Relaxed crystal structures

ZnMoO4 (I-4), relaxed in r2SCAN:
{"group": "I-4", "cell": {"a": 5.934, "c": 8.481}, "sites": [["Zn", "2a", 0, 0, 0], ["Mo", "2c", 0, 0.5, 0.25], ["O", "8g", 0.0399, 0.2609, 0.1303]]}

MnMoO4 (F-43m), relaxed in r2SCAN:
{"group": "F-43m", "cell": {"a": 8.652}, "sites": [["Mn", "4a", 0, 0, 0], ["Mo", "4c", 0.25, 0.25, 0.25], ["O", "16e", 0.1321, 0.1321, 0.1321]]}

InVMoO7 (R3m), relaxed in r2SCAN:
{"group": "R3m", "cell": {"a": 5.804, "c": 21.7}, "sites": [["In", "3a", 0, 0, 0], ["Mo", "3a", 0, 0, 0.4221], ["V", "3a", 0, 0, 0.5905], ["O", "3a", 0, 0, 0.5055], ["O", "9b", 0.1697, 0.8303, 0.062], ["O", "9b", 0.824, 0.176, 0.9481]]}

VMoO5 (Ama2), relaxed in r2SCAN:
{"group": "Ama2", "cell": {"a": 9.4, "b": 7.834, "c": 7.82}, "sites": [["Mo", "4a", 0, 0, 0], ["V", "4b", 0.25, 0.799, 0.2999], ["O", "4b", 0.25, 0.9404, 0.4421], ["O", "8c", 0.1085, 0.872, 0.1313], ["O", "8c", 0.1074, 0.1317, 0.8703]]}

BeMoO4 (P63mc), relaxed in r2SCAN:
{"group": "P6_3mc", "cell": {"a": 5.51, "c": 8.977}, "sites": [["Be", "2b", "1/3", "2/3", 0], ["Mo", "2b", "1/3", "2/3", 0.3755], ["O", "2b", "1/3", "2/3", 0.1799], ["O", "6c", 0.493, 0.507, 0.9402]]}

BeMoO4 (F-43m), relaxed in r2SCAN:
{"group": "F-43m", "cell": {"a": 7.788}, "sites": [["Be", "4a", 0, 0, 0], ["Mo", "4c", 0.25, 0.25, 0.25], ["O", "16e", 0.1198, 0.1198, 0.1198]]}

CuMoO4 (P42/m), relaxed in r2SCAN:
{"group": "P4_2/m", "cell": {"a": 5.389, "c": 9.416}, "sites": [["Cu", "2c", 0, 0.5, 0], ["Mo", "2e", 0, 0, 0.25], ["O", "8k", 0.0617, 0.2604, 0.1425]]}
